Relaxed structures from a DFT study of the reaction B(CH3)3(g) → B(CH3)2* + CH3* (dissociative adsorption) at the two atoms of one dimer (bare Ge and bare Ge) on otherwise H-covered Ge(001)-2×1

They can include metastable forms and reference structures, such as a clean host or a free molecule. Learned potentials proposed many of the starting structures, and made any amorphous part.

A slab (BC3Ge112H55), relaxed in r2SCAN+rVV10 with the first 64 atoms held:
171
Lattice="16.001 0 0 0 16.001 0 0 0 27.5" pbc="T T F"
H 2 0.829 6
H 6 0.829 6
H 10.001 0.829 6
H 14.001 0.829 6
H 2 3.171 6
H 6 3.171 6
H 10.001 3.171 6
H 14.001 3.171 6
H 2 4.829 6
H 6 4.829 6
H 10.001 4.829 6
H 14.001 4.829 6
H 2 7.171 6
H 6 7.171 6
H 10.001 7.171 6
H 14.001 7.171 6
H 2 8.83 6
H 6 8.83 6
H 10.001 8.83 6
H 14.001 8.83 6
H 2 11.172 6
H 6 11.172 6
H 10.001 11.172 6
H 14.001 11.172 6
H 2 12.83 6
H 6 12.83 6
H 10.001 12.83 6
H 14.001 12.83 6
H 2 15.172 6
H 6 15.172 6
H 10.001 15.172 6
H 14.001 15.172 6
Ge 2 2 7
Ge 6 2 7
Ge 10.001 2 7
Ge 14.001 2 7
Ge 2 6 7
Ge 6 6 7
Ge 10.001 6 7
Ge 14.001 6 7
Ge 2 10.001 7
Ge 6 10.001 7
Ge 10.001 10.001 7
Ge 14.001 10.001 7
Ge 2 14.001 7
Ge 6 14.001 7
Ge 10.001 14.001 7
Ge 14.001 14.001 7
Ge 0 2 8.414
Ge 4 2 8.414
Ge 8.001 2 8.414
Ge 12.001 2 8.414
Ge 0 6 8.414
Ge 4 6 8.414
Ge 8.001 6 8.414
Ge 12.001 6 8.414
Ge 0 10.001 8.414
Ge 4 10.001 8.414
Ge 8.001 10.001 8.414
Ge 12.001 10.001 8.414
Ge 0 14.001 8.414
Ge 4 14.001 8.414
Ge 8.001 14.001 8.414
Ge 12.001 14.001 8.414
Ge 4.029 0 9.82
Ge 7.965 0 9.822
Ge 12.032 0 9.821
Ge 15.969 0 9.824
Ge 4.036 4.001 9.823
Ge 7.97 4.004 9.828
Ge 12.035 4 9.821
Ge 15.977 3.999 9.82
Ge 4.033 8 9.823
Ge 7.956 8 9.824
Ge 12.026 8.001 9.823
Ge 15.973 8 9.821
Ge 4.035 12 9.822
Ge 7.969 11.997 9.828
Ge 12.033 11.999 9.822
Ge 15.976 12.002 9.819
Ge 1.999 0.001 11.15
Ge 9.999 -0.001 11.142
Ge 2.005 4.001 11.15
Ge 9.99 7.999 11.148
Ge 2.003 12.002 11.148
Ge 10.01 3.998 11.153
Ge 2.001 8 11.151
Ge 10.008 11.999 11.157
Ge 5.994 0 11.317
Ge 13.999 0.001 11.322
Ge 5.999 4.007 11.328
Ge 14.007 3.989 11.31
Ge 5.992 8.001 11.333
Ge 13.998 8 11.312
Ge 5.999 11.996 11.327
Ge 14.006 12.012 11.309
Ge 2.001 2.001 12.513
Ge 9.998 1.995 12.509
Ge 2.006 6.001 12.515
Ge 9.957 6.01 12.527
Ge 2 10.003 12.51
Ge 9.95 9.985 12.534
Ge 2 14.002 12.512
Ge 9.996 14.004 12.509
Ge 5.996 1.999 12.777
Ge 14 2 12.786
Ge 6.004 6.001 12.8
Ge 14.021 5.993 12.761
Ge 6.002 10.001 12.798
Ge 14.02 10.008 12.759
Ge 5.995 14.003 12.777
Ge 14 14.002 12.785
Ge 0.119 2.001 14.072
Ge 3.881 2.003 14.074
Ge 8.112 2.001 14.061
Ge 11.877 1.998 14.07
Ge 0.121 5.996 14.07
Ge 3.882 6.005 14.083
Ge 11.918 5.95 14.07
Ge 8.099 6.068 14.125
Ge 8.092 9.932 14.136
Ge 0.119 10.007 14.068
Ge 3.877 9.999 14.074
Ge 11.919 10.052 14.069
Ge 0.118 14.003 14.072
Ge 3.88 14.001 14.073
Ge 8.111 13.999 14.063
Ge 11.876 14.005 14.07
Ge 10.974 8.003 14.953
Ge 0.752 0.001 15.333
Ge 3.248 0.001 15.333
Ge 8.741 0 15.325
Ge 11.237 0.001 15.334
Ge 0.754 3.999 15.336
Ge 3.25 4.002 15.339
Ge 8.706 4.01 15.319
Ge 11.199 3.981 15.341
Ge 0.737 8.002 15.325
Ge 3.23 8.005 15.338
Ge 0.751 12.004 15.333
Ge 3.246 12 15.334
Ge 8.705 11.99 15.325
Ge 11.199 12.021 15.338
Ge 8.565 7.995 15.638
H 0.214 0 16.774
H 3.782 0 16.775
H 8.206 0 16.767
H 11.774 0 16.776
H 8.204 3.943 16.769
H 0.209 4.001 16.774
H 3.782 3.997 16.781
H 11.768 4.01 16.768
H 0.194 8.003 16.763
H 3.73 8.018 16.79
H 0.209 11.999 16.773
H 3.78 12.002 16.776
H 11.768 11.99 16.766
H 8.207 12.053 16.777
H 6.771 5.977 17.346
H 5.941 7.541 17.377
H 9.516 5.881 17.811
C 6.74 6.953 17.84
B 8.15 7.715 17.909
H 7.305 9.827 18.031
C 9.416 6.832 18.345
H 10.374 7.36 18.279
H 9.051 9.77 18.32
C 8.114 9.22 18.45
H 6.417 6.764 18.875
H 9.283 6.568 19.404
H 7.933 9.174 19.535

A slab (BC3Ge112H55), relaxed in r2SCAN+rVV10 with the first 64 atoms held:
171
Lattice="16.001 0 0 0 16.001 0 0 0 27.5" pbc="T T F"
H 2 0.829 6
H 6 0.829 6
H 10.001 0.829 6
H 14.001 0.829 6
H 2 3.171 6
H 6 3.171 6
H 10.001 3.171 6
H 14.001 3.171 6
H 2 4.829 6
H 6 4.829 6
H 10.001 4.829 6
H 14.001 4.829 6
H 2 7.171 6
H 6 7.171 6
H 10.001 7.171 6
H 14.001 7.171 6
H 2 8.83 6
H 6 8.83 6
H 10.001 8.83 6
H 14.001 8.83 6
H 2 11.172 6
H 6 11.172 6
H 10.001 11.172 6
H 14.001 11.172 6
H 2 12.83 6
H 6 12.83 6
H 10.001 12.83 6
H 14.001 12.83 6
H 2 15.172 6
H 6 15.172 6
H 10.001 15.172 6
H 14.001 15.172 6
Ge 2 2 7
Ge 6 2 7
Ge 10.001 2 7
Ge 14.001 2 7
Ge 2 6 7
Ge 6 6 7
Ge 10.001 6 7
Ge 14.001 6 7
Ge 2 10.001 7
Ge 6 10.001 7
Ge 10.001 10.001 7
Ge 14.001 10.001 7
Ge 2 14.001 7
Ge 6 14.001 7
Ge 10.001 14.001 7
Ge 14.001 14.001 7
Ge 0 2 8.414
Ge 4 2 8.414
Ge 8.001 2 8.414
Ge 12.001 2 8.414
Ge 0 6 8.414
Ge 4 6 8.414
Ge 8.001 6 8.414
Ge 12.001 6 8.414
Ge 0 10.001 8.414
Ge 4 10.001 8.414
Ge 8.001 10.001 8.414
Ge 12.001 10.001 8.414
Ge 0 14.001 8.414
Ge 4 14.001 8.414
Ge 8.001 14.001 8.414
Ge 12.001 14.001 8.414
Ge 4.033 0 9.823
Ge 7.971 0 9.823
Ge 12.037 0.001 9.82
Ge 15.973 0 9.821
Ge 4.028 4 9.821
Ge 7.967 4 9.822
Ge 12.034 4 9.822
Ge 15.965 4.001 9.824
Ge 4.029 8.001 9.822
Ge 7.973 8.001 9.822
Ge 12.042 8.002 9.822
Ge 15.968 8.001 9.822
Ge 4.027 12 9.822
Ge 7.965 11.999 9.824
Ge 12.029 11.997 9.827
Ge 15.963 11.999 9.825
Ge 2.002 0 11.15
Ge 10.006 0.001 11.143
Ge 1.998 4 11.148
Ge 9.999 3.993 11.145
Ge 1.999 8.001 11.15
Ge 10.007 7.999 11.144
Ge 1.997 12 11.149
Ge 9.992 11.999 11.156
Ge 6.002 0.002 11.321
Ge 14.006 0.001 11.317
Ge 5.998 3.996 11.317
Ge 13.998 4.006 11.326
Ge 6.002 8.002 11.315
Ge 14.007 8 11.329
Ge 5.996 12.006 11.32
Ge 13.996 11.993 11.329
Ge 2.001 2 12.512
Ge 10.008 1.997 12.51
Ge 1.999 5.999 12.511
Ge 10.046 6.001 12.508
Ge 1.998 10.001 12.513
Ge 10.039 9.986 12.53
Ge 2.001 14 12.513
Ge 10.011 14.006 12.507
Ge 6.002 2.001 12.786
Ge 14.003 2 12.778
Ge 5.989 6.003 12.771
Ge 13.983 6.003 12.796
Ge 5.985 9.999 12.779
Ge 13.982 9.996 12.799
Ge 6 14.003 12.785
Ge 14.004 14.003 12.777
Ge 0.119 2.001 14.071
Ge 3.883 2 14.073
Ge 8.126 2.005 14.069
Ge 11.891 2.007 14.07
Ge 0.111 5.999 14.063
Ge 3.879 5.999 14.075
Ge 8.11 5.971 14.054
Ge 11.885 6.1 14.124
Ge 11.887 9.899 14.138
Ge 0.111 10.001 14.066
Ge 3.873 10.001 14.084
Ge 8.094 10.045 14.091
Ge 0.118 14.001 14.07
Ge 3.882 14 14.074
Ge 8.127 14.014 14.06
Ge 11.892 13.998 14.068
Ge 9.095 8.004 14.978
Ge 0.752 0 15.331
Ge 3.247 0 15.333
Ge 8.763 0.006 15.331
Ge 11.259 0.002 15.329
Ge 0.751 4.004 15.33
Ge 3.246 3.999 15.335
Ge 8.798 3.996 15.327
Ge 11.293 4.032 15.311
Ge 0.738 7.999 15.323
Ge 3.229 7.996 15.333
Ge 0.748 11.999 15.331
Ge 3.243 12.005 15.341
Ge 8.804 12.035 15.328
Ge 11.296 11.975 15.313
Ge 11.484 7.992 15.745
H 5.97 9.985 16.514
H 0.217 0 16.774
H 3.784 0.001 16.776
H 8.224 -0.002 16.773
H 11.79 0.001 16.773
H 0.216 4.002 16.773
H 3.784 4.004 16.776
H 8.23 4.024 16.756
H 11.788 3.993 16.768
H 6.197 7.137 16.763
H 0.209 7.996 16.768
H 3.741 7.981 16.782
H 0.211 12 16.773
H 3.778 12.006 16.782
H 8.245 12.04 16.759
H 11.786 12.018 16.772
H 7.806 6.66 17.378
C 6.944 7.313 17.541
C 6.164 9.902 17.593
B 7.274 8.82 17.84
H 9.122 10.03 17.908
H 5.205 9.581 18.015
H 6.394 10.901 17.965
H 6.487 6.957 18.479
C 8.644 9.229 18.483
H 9.368 8.423 18.615
H 8.447 9.685 19.462

A slab (BC3Ge112H55), relaxed in r2SCAN+rVV10 with the first 64 atoms held:
171
Lattice="16.001 0 0 0 16.001 0 0 0 27.5" pbc="T T F"
H 2 0.829 6
H 6 0.829 6
H 10.001 0.829 6
H 14.001 0.829 6
H 2 3.171 6
H 6 3.171 6
H 10.001 3.171 6
H 14.001 3.171 6
H 2 4.829 6
H 6 4.829 6
H 10.001 4.829 6
H 14.001 4.829 6
H 2 7.171 6
H 6 7.171 6
H 10.001 7.171 6
H 14.001 7.171 6
H 2 8.83 6
H 6 8.83 6
H 10.001 8.83 6
H 14.001 8.83 6
H 2 11.172 6
H 6 11.172 6
H 10.001 11.172 6
H 14.001 11.172 6
H 2 12.83 6
H 6 12.83 6
H 10.001 12.83 6
H 14.001 12.83 6
H 2 15.172 6
H 6 15.172 6
H 10.001 15.172 6
H 14.001 15.172 6
Ge 2 2 7
Ge 6 2 7
Ge 10.001 2 7
Ge 14.001 2 7
Ge 2 6 7
Ge 6 6 7
Ge 10.001 6 7
Ge 14.001 6 7
Ge 2 10.001 7
Ge 6 10.001 7
Ge 10.001 10.001 7
Ge 14.001 10.001 7
Ge 2 14.001 7
Ge 6 14.001 7
Ge 10.001 14.001 7
Ge 14.001 14.001 7
Ge 0 2 8.414
Ge 4 2 8.414
Ge 8.001 2 8.414
Ge 12.001 2 8.414
Ge 0 6 8.414
Ge 4 6 8.414
Ge 8.001 6 8.414
Ge 12.001 6 8.414
Ge 0 10.001 8.414
Ge 4 10.001 8.414
Ge 8.001 10.001 8.414
Ge 12.001 10.001 8.414
Ge 0 14.001 8.414
Ge 4 14.001 8.414
Ge 8.001 14.001 8.414
Ge 12.001 14.001 8.414
Ge 4.032 0 9.823
Ge 7.972 0 9.823
Ge 12.036 0 9.821
Ge 15.971 0 9.821
Ge 4.027 4 9.821
Ge 7.967 4 9.821
Ge 12.034 4.001 9.823
Ge 15.964 4.002 9.825
Ge 4.028 8.001 9.821
Ge 7.974 8.001 9.821
Ge 12.043 8.001 9.823
Ge 15.967 8.001 9.823
Ge 4.026 12.001 9.821
Ge 7.967 12 9.822
Ge 12.032 11.999 9.825
Ge 15.963 12 9.825
Ge 2.001 0 11.149
Ge 10.005 0 11.147
Ge 1.997 4.001 11.149
Ge 9.998 3.994 11.146
Ge 1.999 8 11.149
Ge 10.008 8.001 11.144
Ge 1.997 12 11.149
Ge 9.996 12.003 11.151
Ge 6.002 0.001 11.32
Ge 14.004 0 11.32
Ge 5.997 3.994 11.315
Ge 13.998 4.008 11.33
Ge 6.002 8.001 11.31
Ge 14.007 8 11.331
Ge 5.996 12.007 11.315
Ge 13.997 11.993 11.331
Ge 2 2.001 12.512
Ge 10.007 1.998 12.511
Ge 2 6.001 12.513
Ge 10.044 6.003 12.511
Ge 1.999 10 12.513
Ge 10.041 9.993 12.52
Ge 2 14.001 12.512
Ge 10.008 14.003 12.512
Ge 6.002 2 12.784
Ge 14.002 2 12.781
Ge 5.987 6.002 12.767
Ge 13.984 6.005 12.802
Ge 5.987 10 12.768
Ge 13.983 9.995 12.803
Ge 6.001 14.002 12.783
Ge 14.001 14.001 12.781
Ge 0.119 2.002 14.072
Ge 3.883 2 14.072
Ge 8.124 2.001 14.068
Ge 11.888 2.007 14.073
Ge 0.116 6.003 14.069
Ge 3.882 6.001 14.076
Ge 8.104 5.965 14.053
Ge 11.881 6.1 14.129
Ge 11.882 9.901 14.135
Ge 0.115 9.999 14.07
Ge 3.88 10.001 14.075
Ge 8.098 10.039 14.069
Ge 0.118 14 14.072
Ge 3.882 14.002 14.071
Ge 8.123 14.006 14.066
Ge 11.888 13.994 14.075
Ge 9.086 8 14.967
Ge 0.753 0 15.332
Ge 3.248 0 15.333
Ge 8.76 0.002 15.332
Ge 11.256 0 15.331
Ge 0.753 4.003 15.332
Ge 3.249 3.999 15.334
Ge 8.792 3.992 15.33
Ge 11.287 4.032 15.316
Ge 0.754 8.001 15.332
Ge 3.249 8.001 15.337
Ge 0.752 11.998 15.331
Ge 3.247 12.003 15.333
Ge 8.791 12.019 15.331
Ge 11.286 11.971 15.32
Ge 11.477 7.998 15.746
H 0.219 0 16.775
H 3.785 0.001 16.774
H 8.221 0 16.773
H 11.785 0.002 16.776
H 0.22 4 16.775
H 3.788 4.001 16.775
H 8.215 4.016 16.756
H 11.783 3.994 16.774
H 0.222 8 16.776
H 3.786 8.002 16.778
H 0.22 12 16.775
H 3.785 12.003 16.775
H 8.217 12.003 16.758
H 11.779 12.011 16.778
H 6.874 8.416 16.928
H 6.946 6.635 17.098
C 7.122 7.59 17.602
H 8.932 9.854 17.882
H 9.89 6.089 18.11
H 6.367 7.635 18.404
B 8.496 7.698 18.362
C 9.118 9.106 18.656
C 9.184 6.398 18.896
H 10.184 9.085 18.889
H 8.51 5.551 19.043
H 8.613 9.485 19.558
H 9.792 6.547 19.791
